Relaxed structures from a DFT study of interstitial H near the interface of amorphous HfO2 on amorphous InGaZn4O7

They can include metastable forms and reference structures, such as a clean host or a free molecule. Learned potentials proposed many of the starting structures, and made any amorphous part.

A periodic cell (Ga11HHf40In11O157Zn44, charge -1), relaxed in r2SCAN:
264
Lattice="11 0 0 0 11 0 0 0 26.5684" pbc="T T T"
O 4.397 8.653 0.064
O 10.982 7.077 0.537
O 3.023 6.399 0.622
O 9.748 9.459 0.837
In 1.637 2.479 0.89
O 6.758 8.973 0.875
Zn 7.335 7.098 1.081
Zn 0.159 10.786 1.066
O 6.274 5.516 1.256
Zn 5.589 2.03 1.432
Zn 2.88 8.298 1.385
O 1.907 9.929 1.366
O 5.221 0.102 1.501
O 1.338 4.45 1.488
In 7.978 10.486 1.555
H 7.15 2.562 1.707
O 0.03 1.581 2.016
Zn 4.409 5.677 1.989
Zn 3.358 10.982 2.147
Zn 10.175 7.9 2.169
O 4.92 3.678 2.419
O 2.716 1.787 2.544
Zn 6.938 4.128 2.51
Zn 5.517 9.078 2.454
O 9.024 4.047 2.684
O 8.426 7.199 2.742
O 4.26 7.699 2.733
Ga 9.526 2.344 2.873
O 8.554 0.802 2.969
Zn 1.397 5.162 3.254
O 6.937 9.798 3.582
O 3.301 5.491 3.742
O 0.066 6.509 3.665
Zn 1.077 1.701 3.764
In 3.64 3.259 3.893
O 10.199 9.146 3.892
O 4.035 10.411 3.957
In 9.013 5.632 4.088
Zn 8.152 8.537 4.339
Zn 5.786 0.14 4.382
Ga 3.668 7.16 4.447
Zn 9.649 10.989 4.434
O 1.653 3.496 4.491
O 7.027 4.795 4.452
O 10.185 1.934 4.644
O 2.178 8.339 4.601
Ga 0.368 7.978 4.764
O 5.056 2.036 4.96
O 1.419 0.286 5.118
Ga 2.777 10.01 5.188
Zn 6.401 3.332 5.46
O 8.188 7.111 5.639
O 5.022 7.408 5.654
O 9.988 4.944 5.879
Zn 6.452 6.098 5.936
Zn 0.979 4.647 5.971
O 8.844 10.451 6.105
Zn 9.584 3.041 6.159
O 5.986 10.864 6.385
O 2.2 6.011 6.513
Ga 1.151 1.334 6.616
O 0.006 7.946 6.561
Zn 4.642 1.299 6.734
O 7.753 2.44 6.736
Zn 5.365 8.978 6.745
O 5.354 4.532 6.829
O 3.376 9.561 6.896
Ga 7.649 0.528 6.953
O 0.448 2.971 7.019
In 9.426 6.56 7.305
Zn 10.14 9.595 7.291
O 2.841 1.186 7.426
Zn 3.698 5.293 7.478
O 0.145 0.248 7.725
Zn 1.853 7.537 7.668
O 7.65 5.496 8.019
O 6.348 8.354 8.346
In 6.583 3.668 8.407
Ga 2.666 10.461 8.449
O 5.244 2.035 8.466
O 10.7 5.611 8.735
O 9.383 8.42 8.733
O 7.693 0.292 8.761
Zn 0.669 3.92 8.755
O 2.626 4.139 8.941
O 3.539 6.888 8.885
O 1.509 9.043 8.857
Zn 3.312 2.34 9.186
Ga 0.243 0.943 9.433
Zn 4.628 8.38 9.446
Zn 5.74 0.577 9.624
In 6.731 6.477 9.596
O 4.205 10.272 9.595
O 2.038 0.755 9.841
O 10.679 2.61 9.826
In 7.698 9.362 9.797
O 5.375 4.885 10.033
In 10.933 8.957 10.27
Zn 8.282 1.357 10.435
O 7.38 3.114 10.408
O 10.108 10.898 10.389
In 3.329 5.501 10.464
Ga 10.271 5.937 10.466
O 8.424 6.137 10.887
O 6.053 8.008 10.858
O 4.091 2.092 11.023
O 6.898 0.003 11.099
O 0.516 7.14 11.085
Zn 5.592 3.343 11.358
O 8.932 8.884 11.496
In 3.331 10.984 11.52
Zn 8.415 4.276 11.624
O 10.417 4.566 11.718
Zn 10.77 2.638 11.776
O 1.59 9.801 11.93
O 2.289 4.598 12.08
O 3.715 6.889 12.119
Zn 2.06 7.957 12.16
Zn 9.427 10.631 12.249
O 9.091 1.602 12.306
Zn 2.756 2.671 12.382
Zn 8.301 7.4 12.541
Ga 5.171 7.956 12.572
O 4.714 9.745 12.591
Zn 6.384 10.789 12.945
O 1.028 1.829 12.961
Zn 0.576 5.455 13.056
O 5.146 4.016 13.155
O 3.721 0.951 13.45
O 6.55 7.036 13.418
O 8.181 4.112 13.552
Zn 3.488 5.134 13.607
Zn 1.056 10.866 13.677
O 6.547 1.626 13.786
O 1.396 7.123 13.775
Ga 8.278 2.281 13.871
O 9.55 6.675 13.872
O 10.216 9.976 13.882
Zn 6.481 5.094 13.967
Zn 10.753 8.125 14.325
O 7.172 9.598 14.283
O 2.955 3.215 14.385
O 10.937 4.274 14.617
Zn 4.085 10.273 14.595
Hf 4.807 2.248 14.671
O 4.527 8.22 14.729
O 2.193 9.731 14.875
Hf 1.138 2.695 14.971
O 9.333 1.538 15.186
Hf 9.281 5.259 15.318
O 3.118 5.764 15.429
Hf 2.59 7.722 15.416
Hf 8.754 10.326 15.377
Hf 6.518 7.853 15.528
O 0.99 0.859 15.589
O 7.266 5.898 15.6
O 4.766 0.699 16.014
O 5.107 3.778 16.029
O 8.477 8.35 16.111
O 8.197 3.759 16.215
O 0.656 7.952 16.152
O 7.538 0.475 16.53
O 10.257 10.001 16.634
O 1.84 3.314 16.794
Hf 1.318 10.281 16.857
O 5.391 6.585 17.01
O 5.884 9.117 17.01
Hf 3.391 4.637 17.111
O 9.819 6.025 17.091
Hf 8.737 2.075 17.223
O 2.911 8.788 17.182
Hf 6.611 4.728 17.367
Hf 10.12 8.022 17.472
Hf 5.85 0.085 17.66
O 10.259 3.519 18.044
O 1.953 0.7 18.075
Hf 4.477 7.937 18.186
O 10.169 1.037 18.286
O 7.25 2.88 18.325
O 2.975 6.239 18.293
Hf 0.915 2.308 18.504
O 4.894 4.285 18.488
O 0.358 9.38 18.648
O 7.699 5.83 18.725
O 8.76 8.675 18.905
O 7.508 0.309 18.994
O 4.735 9.893 18.968
O 5.089 1.502 19.193
O 2.324 3.81 19.193
Hf 9.588 5.122 19.165
O 0.254 6.809 19.254
Hf 9.368 10.613 19.564
O 5.641 7.426 19.818
Hf 4.194 3.244 20.078
Hf 1.837 5.681 20.06
Hf 7.225 2.007 20.314
Hf 7.669 7.688 20.277
O 8.667 3.65 20.362
Hf 1.096 8.809 20.386
O 0.645 2.008 20.507
O 2.762 7.581 20.587
O 2.407 10.339 20.579
Hf 4.368 10.99 20.558
O 10.963 4.674 20.715
O 8.999 1.136 20.831
O 8.987 6.408 20.926
O 10.891 10.369 21.048
O 5.91 3.438 21.081
O 3.35 1.689 21.194
O 3.563 5 21.17
O 8.358 9.532 21.268
O 6.173 0.542 21.424
Hf 10.025 2.759 21.562
Hf 4.698 7.39 21.66
Hf 1.587 0.747 21.856
O 4.731 9.458 21.881
O 10.975 7.998 22.031
O 6.724 7.996 22.138
O 1.411 5.947 22.281
Hf 10.221 5.913 22.469
O 7.866 2.556 22.637
O 5.759 5.897 22.597
Hf 6.637 10.041 22.684
O 10.836 1.163 22.946
O 1.718 3.224 22.94
Hf 6.548 4.088 22.948
Hf 9.917 9.888 22.855
O 1.635 9.726 23.015
Hf 2.923 4.668 23.113
O 10.297 3.963 23.186
O 8.278 5.506 23.434
O 3.584 7.308 23.353
Hf 1.549 7.71 23.456
O 8.303 10.916 23.532
O 4.616 3.501 23.569
O 2.361 0.983 23.793
O 8.861 8.291 23.759
Hf 7.131 7.113 24.082
O 5.744 0.648 24.242
O 10.955 6.732 24.429
Hf 0.523 2.47 24.522
O 6.119 8.954 24.478
Hf 7.765 1.52 24.648
O 10.788 9.695 24.74
Hf 4.052 1.899 24.78
O 2.442 5.687 24.814
O 7.175 3.577 24.936
Zn 9.133 4.171 24.886
Hf 1.857 10.424 25.041
O 9.545 2.115 25.114
O 5.624 6.15 25.206
O 2.133 8.389 25.289
Hf 3.919 7.147 25.465
O 2.366 2.941 25.564
Hf 9.883 8.101 25.643
O 10.962 4.141 25.711
O 3.683 0.067 25.759
O 8.208 7.032 25.887
O 0.833 0.884 26.05
Hf 5.58 10.232 26.05
Zn 5.947 4.434 26.226
O 7.352 0.392 26.311
O 4.99 2.713 26.299
Hf 1.124 5.598 26.417

A periodic cell (Ga11HHf40In11O157Zn44, charge -1), relaxed in r2SCAN:
264
Lattice="11 0 0 0 11 0 0 0 26.5684" pbc="T T T"
O 4.422 8.657 0.051
O 0.006 7.04 0.538
O 3.057 6.475 0.58
O 9.66 9.297 0.776
In 1.47 2.557 0.914
O 6.782 9.016 0.887
Zn 7.323 7.147 1.078
Zn 0.017 10.682 1.078
O 1.854 9.958 1.239
O 6.194 5.577 1.262
Zn 2.892 8.359 1.329
Zn 5.645 1.873 1.506
O 1.524 4.562 1.466
O 5.09 10.995 1.477
In 8.004 10.536 1.656
Zn 4.381 5.832 1.942
H 0.051 2.451 2.147
Zn 3.253 0.024 2.153
Zn 10.161 7.838 2.154
O 9.735 0.52 2.387
O 5.058 3.517 2.407
Zn 5.523 9.182 2.48
O 2.554 1.794 2.566
O 8.736 3.951 2.679
Zn 6.79 4.342 2.673
O 8.422 7.139 2.747
O 4.25 7.799 2.735
O 7.188 1.465 2.81
Ga 8.919 2.166 2.991
Zn 1.472 5.213 3.235
O 7.064 9.835 3.548
Zn 0.803 2.011 3.686
O 3.412 5.502 3.691
O 0.078 6.434 3.692
In 3.624 3.238 3.805
O 10.269 9.033 3.88
O 4.066 10.552 3.954
In 8.996 5.599 4.091
Zn 5.926 0.392 4.18
Ga 3.711 7.196 4.441
Zn 8.214 8.559 4.355
Zn 10.074 10.903 4.426
O 1.652 3.583 4.483
O 9.934 1.945 4.583
O 6.996 4.889 4.582
O 2.205 8.373 4.576
Ga 0.425 7.896 4.78
O 1.274 0.338 5.013
O 4.966 2.14 5.006
Ga 2.759 10.096 5.115
Zn 6.317 3.393 5.505
O 8.227 7.156 5.66
O 5.042 7.454 5.659
O 9.966 4.946 5.881
Zn 0.949 4.683 5.97
O 8.953 10.499 6.013
Zn 6.479 6.174 6.058
Zn 9.528 3.061 6.179
O 6.051 10.914 6.244
O 2.203 6.03 6.475
Ga 1.154 1.339 6.583
O 0.045 7.934 6.572
Zn 4.648 1.252 6.701
O 7.724 2.461 6.743
Zn 5.394 9.073 6.664
O 3.381 9.657 6.826
Ga 7.704 0.53 6.87
O 5.347 4.577 6.9
O 0.407 2.962 6.966
In 9.435 6.576 7.312
Zn 10.15 9.594 7.266
O 2.829 1.216 7.38
Zn 3.672 5.293 7.477
O 0.192 0.23 7.709
Zn 1.849 7.529 7.676
O 7.645 5.518 8.008
O 6.345 8.38 8.296
O 5.233 2.016 8.446
In 6.576 3.658 8.417
Ga 2.664 10.478 8.412
O 7.717 0.276 8.692
Zn 0.659 3.901 8.727
O 10.706 5.603 8.725
O 9.404 8.428 8.712
O 2.608 4.138 8.931
O 3.526 6.881 8.878
O 1.539 9.045 8.852
Zn 3.329 2.347 9.168
Ga 0.26 0.938 9.415
Zn 4.633 8.382 9.384
Zn 5.766 0.552 9.566
In 6.728 6.469 9.599
O 4.211 10.274 9.556
O 2.056 0.766 9.817
O 10.673 2.599 9.803
In 7.709 9.356 9.756
O 5.375 4.88 10.051
In 10.953 8.958 10.258
Zn 8.302 1.348 10.393
O 7.388 3.105 10.397
O 10.12 10.896 10.368
In 3.328 5.497 10.462
Ga 10.284 5.93 10.461
O 6.051 8.013 10.821
O 8.434 6.129 10.878
O 4.087 2.099 11.018
O 6.916 -0.001 11.055
O 0.529 7.138 11.069
Zn 5.598 3.328 11.363
O 8.938 8.879 11.469
In 3.352 10.984 11.494
Zn 8.424 4.269 11.618
O 10.43 4.558 11.71
Zn 10.777 2.628 11.761
O 1.607 9.804 11.914
O 2.297 4.595 12.085
O 3.724 6.888 12.11
Zn 2.071 7.959 12.156
Zn 9.432 10.623 12.23
O 9.096 1.595 12.285
Zn 2.759 2.664 12.382
Zn 8.319 7.402 12.533
Ga 5.185 7.952 12.542
O 4.733 9.742 12.568
Zn 6.404 10.784 12.911
O 1.03 1.83 12.958
Zn 0.584 5.447 13.058
O 5.159 4.01 13.158
O 3.734 0.942 13.439
O 6.56 7.037 13.4
O 8.192 4.106 13.547
Zn 3.502 5.126 13.605
Zn 1.069 10.864 13.668
O 6.557 1.615 13.767
O 1.405 7.121 13.768
Ga 8.288 2.274 13.854
O 9.559 6.675 13.87
O 10.224 9.974 13.865
Zn 6.495 5.095 13.958
Zn 10.765 8.127 14.322
O 7.183 9.6 14.268
O 2.965 3.204 14.389
O 10.945 4.275 14.622
Zn 4.095 10.266 14.581
Hf 4.821 2.236 14.666
O 4.536 8.221 14.725
O 2.202 9.724 14.867
Hf 1.148 2.695 14.977
O 9.335 1.535 15.177
Hf 9.291 5.264 15.327
O 3.13 5.757 15.424
Hf 2.599 7.717 15.414
Hf 8.761 10.33 15.365
Hf 6.519 7.853 15.523
O 1.004 0.854 15.58
O 7.273 5.898 15.593
O 4.781 0.692 16.011
O 5.119 3.766 16.027
O 8.481 8.354 16.109
O 8.213 3.763 16.223
O 0.665 7.944 16.151
O 7.552 0.467 16.538
O 10.273 10 16.611
O 1.843 3.309 16.803
Hf 1.33 10.28 16.853
O 5.402 6.579 17.011
O 5.89 9.111 17.01
Hf 3.403 4.623 17.104
O 9.829 6.03 17.102
Hf 8.747 2.071 17.223
O 2.917 8.781 17.18
Hf 6.618 4.721 17.369
Hf 10.119 8.033 17.463
Hf 5.859 0.075 17.665
O 1.957 0.698 18.077
O 10.269 3.516 18.059
Hf 4.48 7.928 18.191
O 10.169 1.032 18.294
O 7.259 2.864 18.328
O 2.986 6.222 18.283
Hf 0.919 2.301 18.529
O 4.902 4.267 18.49
O 0.353 9.393 18.643
O 7.707 5.806 18.728
O 8.773 8.676 18.912
O 7.509 0.292 19.008
O 4.731 9.889 18.966
O 5.091 1.492 19.204
O 2.332 3.793 19.212
Hf 9.588 5.111 19.183
O 0.29 6.829 19.284
Hf 9.378 10.61 19.581
O 5.671 7.433 19.811
Hf 4.205 3.225 20.083
Hf 1.86 5.677 20.061
Hf 7.229 1.994 20.321
Hf 7.691 7.699 20.297
O 8.671 3.643 20.378
Hf 1.097 8.787 20.37
O 0.654 1.991 20.533
O 2.794 7.585 20.551
O 2.41 10.32 20.601
Hf 4.371 10.975 20.568
O 10.973 4.668 20.731
O 9.003 1.131 20.844
O 9.013 6.413 20.926
O 5.914 3.417 21.101
O 10.901 10.353 21.065
O 3.358 1.669 21.234
O 3.599 5.007 21.153
O 8.372 9.529 21.288
O 6.18 0.532 21.435
Hf 10.032 2.747 21.584
Hf 4.718 7.382 21.644
Hf 1.594 0.716 21.898
O 4.745 9.45 21.882
O 10.995 7.999 22.045
O 6.733 7.989 22.147
O 1.449 5.959 22.271
Hf 10.257 5.904 22.47
O 5.755 5.878 22.596
O 7.88 2.544 22.665
Hf 6.63 10.047 22.719
Hf 9.922 9.874 22.878
O 10.83 1.17 22.951
O 1.767 3.249 22.984
Hf 6.57 4.072 22.969
Hf 2.987 4.681 23.101
O 1.643 9.753 23.07
O 10.338 3.954 23.214
O 3.598 7.346 23.331
O 8.295 5.482 23.41
Hf 1.568 7.73 23.462
O 4.645 3.479 23.62
O 8.31 10.893 23.584
O 8.874 8.257 23.761
O 2.262 1.008 23.893
Hf 7.147 7.081 24.075
O 5.776 0.599 24.254
O 10.998 6.695 24.428
Hf 0.557 2.459 24.525
O 6.109 8.903 24.495
Hf 7.771 1.516 24.691
O 2.522 5.683 24.799
O 10.782 9.677 24.77
Hf 4.043 1.903 24.854
Zn 9.175 4.159 24.907
O 7.217 3.588 24.968
O 9.566 2.111 25.114
O 5.639 6.103 25.195
Hf 1.827 10.418 25.157
O 2.137 8.376 25.305
Hf 3.979 7.18 25.418
O 2.407 2.906 25.649
O 3.695 0.043 25.735
Hf 9.873 8.055 25.652
O 0.022 4.107 25.771
O 8.202 6.966 25.887
Hf 5.608 10.225 26.065
O 0.762 0.897 26.191
O 5.128 2.614 26.341
Zn 5.948 4.413 26.252
O 7.332 0.478 26.413
Hf 1.189 5.63 26.378

A periodic cell (Ga11HHf40In11O157Zn44, net moment 1 μB), relaxed in r2SCAN:
264
Lattice="11 0 0 0 11 0 0 0 26.5684" pbc="T T T"
O 4.362 8.633 0.012
O 2.949 6.454 0.604
O 10.951 7.097 0.551
In 1.479 2.531 0.846
O 9.675 9.487 0.927
O 6.689 8.966 0.987
Zn 7.322 7.122 1.137
Zn 0.091 10.809 1.063
O 1.889 10.006 1.208
O 6.154 5.566 1.318
O 5.286 0.062 1.432
O 1.263 4.491 1.435
Zn 2.843 8.365 1.394
Zn 5.85 1.907 1.516
In 7.944 10.445 1.75
Zn 3.367 0.082 1.999
O 10.854 1.587 2.014
Zn 4.393 5.998 1.963
O 7.797 1.46 2.178
Zn 10.139 7.901 2.192
O 2.649 1.85 2.444
Zn 5.487 9.13 2.631
Ga 9.276 2.376 2.748
O 5.415 3.295 2.712
O 8.895 4.145 2.669
Zn 6.933 4.435 2.717
O 8.393 7.266 2.785
O 4.162 7.794 2.814
Zn 1.418 5.19 3.188
O 3.402 5.422 3.583
O 0.09 6.545 3.623
Zn 0.969 1.839 3.696
O 7.003 9.969 3.655
In 3.691 3.232 3.776
O 10.244 9.206 3.909
O 4.007 10.524 3.866
In 9.026 5.742 4.135
Zn 5.736 0.284 4.417
O 1.661 3.541 4.393
O 9.917 1.881 4.49
O 2.173 8.376 4.526
O 7.096 4.892 4.644
Ga 3.564 7.022 4.616
Zn 8.225 8.787 4.615
Zn 10.155 10.966 4.735
Ga 0.391 7.982 4.758
O 1.299 0.324 5.057
O 4.968 2.053 5.059
Ga 2.763 10.045 5.101
Zn 6.337 3.363 5.457
O 5.054 7.406 5.631
O 8.266 7.212 5.692
Zn 1.039 4.707 5.897
O 10.049 4.98 5.852
Zn 9.551 3.085 6.086
Zn 6.509 6.154 6.101
O 8.88 10.358 6.087
O 2.401 6.111 6.215
O 5.999 10.847 6.384
Ga 1.189 1.369 6.624
O 0.098 7.935 6.564
O 7.759 2.415 6.706
Zn 5.354 8.976 6.726
Zn 4.677 1.306 6.81
O 3.31 9.53 6.827
Ga 7.688 0.503 6.923
O 0.462 3.015 6.899
O 5.341 4.512 6.865
In 9.465 6.577 7.335
O 2.844 1.149 7.405
Zn 10.228 9.569 7.374
Zn 3.697 5.291 7.474
Zn 1.982 7.668 7.537
O 0.069 0.335 7.67
O 7.635 5.521 7.959
O 6.352 8.334 8.318
In 6.601 3.648 8.396
Ga 2.679 10.473 8.442
O 5.233 2.027 8.526
O 7.71 0.271 8.736
Zn 0.642 3.887 8.699
O 10.709 5.583 8.723
O 9.418 8.397 8.747
O 3.476 6.913 8.819
O 1.449 9.121 8.793
O 2.606 4.157 8.87
Zn 3.312 2.369 9.214
Ga 0.241 0.934 9.42
Zn 4.644 8.361 9.416
Zn 5.764 0.539 9.621
In 6.74 6.453 9.593
O 4.203 10.255 9.575
O 2.042 0.78 9.824
O 10.677 2.606 9.803
In 7.72 9.343 9.782
O 5.341 4.901 10.026
In 10.965 8.953 10.306
Zn 8.287 1.361 10.412
O 7.376 3.122 10.403
In 3.289 5.522 10.432
O 10.114 10.89 10.377
Ga 10.3 5.921 10.458
O 6.06 8.007 10.832
O 8.444 6.127 10.868
O 4.07 2.102 11.047
O 0.567 7.114 11.058
O 6.927 10.988 11.093
Zn 5.578 3.36 11.343
O 8.956 8.874 11.494
In 3.338 10.992 11.516
Zn 8.428 4.267 11.615
O 10.427 4.555 11.716
Zn 10.779 2.627 11.76
O 1.596 9.796 11.914
O 2.289 4.605 12.07
O 3.728 6.886 12.103
Zn 2.084 7.956 12.154
Zn 9.416 10.631 12.241
O 9.096 1.602 12.292
Zn 2.743 2.68 12.385
Zn 8.313 7.387 12.52
Ga 5.185 7.958 12.538
O 4.722 9.745 12.577
Zn 6.394 10.783 12.937
O 1.025 1.819 12.971
Zn 0.592 5.447 13.047
O 5.155 4.009 13.161
O 6.558 7.046 13.404
O 3.724 0.938 13.47
O 8.191 4.107 13.55
Zn 3.502 5.133 13.593
Zn 1.054 10.867 13.672
O 6.55 1.614 13.789
O 1.399 7.125 13.761
Ga 8.279 2.272 13.854
Zn 6.488 5.101 13.94
O 9.558 6.669 13.856
O 10.219 9.98 13.883
Zn 10.753 8.124 14.309
O 7.17 9.603 14.299
O 2.963 3.217 14.379
O 10.95 4.269 14.619
Zn 4.092 10.269 14.592
Hf 4.813 2.24 14.668
O 4.531 8.228 14.735
O 2.188 9.742 14.873
Hf 1.15 2.693 14.972
O 9.318 1.529 15.182
Hf 9.279 5.247 15.286
O 3.12 5.763 15.429
Hf 2.594 7.72 15.388
Hf 8.763 10.319 15.384
Hf 6.527 7.853 15.512
O 0.976 0.872 15.63
O 7.261 5.894 15.584
O 4.783 0.702 16.03
O 5.112 3.774 16.041
O 0.66 7.945 16.137
O 8.486 8.335 16.102
O 8.194 3.759 16.217
O 7.561 0.452 16.575
O 10.259 9.986 16.654
O 1.869 3.299 16.798
Hf 1.319 10.257 16.848
O 5.393 6.565 17.007
O 5.897 9.102 17.023
Hf 3.401 4.641 17.108
O 9.801 6 17.071
Hf 8.754 2.076 17.209
O 2.915 8.765 17.166
Hf 6.608 4.718 17.345
Hf 10.129 7.99 17.459
Hf 5.854 0.068 17.667
O 10.277 3.495 18.033
O 1.97 0.649 18.102
Hf 4.482 7.935 18.162
O 10.162 1.017 18.301
O 7.263 2.864 18.326
O 2.98 6.229 18.327
Hf 0.936 2.267 18.484
O 4.904 4.281 18.495
O 0.402 9.315 18.643
O 7.703 5.845 18.735
O 8.774 8.649 18.899
O 7.48 0.272 19.046
O 4.715 9.888 18.98
Hf 9.61 5.102 19.134
O 5.112 1.493 19.226
O 2.326 3.788 19.195
O 0.219 6.715 19.212
Hf 9.348 10.599 19.568
O 5.603 7.384 19.813
Hf 1.825 5.659 20.049
Hf 4.19 3.23 20.065
Hf 7.66 7.593 20.199
Hf 7.223 2.003 20.313
O 8.675 3.627 20.363
Hf 1.105 8.836 20.403
O 0.667 1.971 20.492
Hf 4.395 10.986 20.586
O 10.967 4.637 20.712
O 2.716 7.545 20.658
O 2.435 10.32 20.704
O 8.994 1.133 20.847
O 8.991 6.362 20.915
O 10.878 10.361 21.042
O 5.9 3.444 21.095
O 3.369 1.687 21.206
O 3.521 4.934 21.217
O 8.367 9.483 21.258
O 6.188 0.528 21.489
Hf 10.071 2.748 21.514
Hf 4.679 7.368 21.657
Hf 1.612 0.782 21.918
O 4.804 9.412 21.851
O 10.972 7.954 22.016
O 6.759 7.871 22.097
O 1.383 5.883 22.315
Hf 10.199 5.884 22.452
O 7.801 2.549 22.643
Hf 6.75 9.915 22.572
O 5.65 5.883 22.684
O 1.625 3.081 22.869
Hf 9.992 9.87 22.885
O 10.814 1.134 22.97
Hf 6.45 4.099 22.965
Hf 2.835 4.532 23.11
O 1.418 9.734 23.095
O 10.251 3.937 23.177
O 8.238 5.495 23.44
O 3.58 7.444 23.373
Hf 1.545 7.675 23.438
O 8.315 10.896 23.491
O 4.561 3.45 23.627
O 2.434 0.908 23.84
O 8.868 8.274 23.767
Hf 7.122 7.1 24.109
Hf 7.735 1.576 24.448
O 6.173 8.974 24.436
O 5.764 0.764 24.507
Hf 0.432 2.466 24.523
O 10.944 6.721 24.45
O 2.434 5.681 24.762
O 7.107 3.587 24.948
Zn 9.074 4.191 24.89
O 10.669 9.771 24.88
Hf 4.049 1.902 24.955
O 9.468 2.135 25.132
Hf 1.814 10.415 25.123
O 5.611 6.161 25.262
O 2.047 8.365 25.295
Hf 3.881 7.126 25.428
O 2.314 2.988 25.525
O 10.91 4.157 25.7
Hf 9.872 8.078 25.651
O 3.657 0.053 25.852
O 8.171 7.054 25.927
H 8.38 10.563 25.851
O 0.774 0.939 26.056
Hf 5.562 10.153 26.072
O 7.635 0.094 26.169
Zn 5.892 4.444 26.278
Hf 1.082 5.644 26.362
O 4.989 2.732 26.506
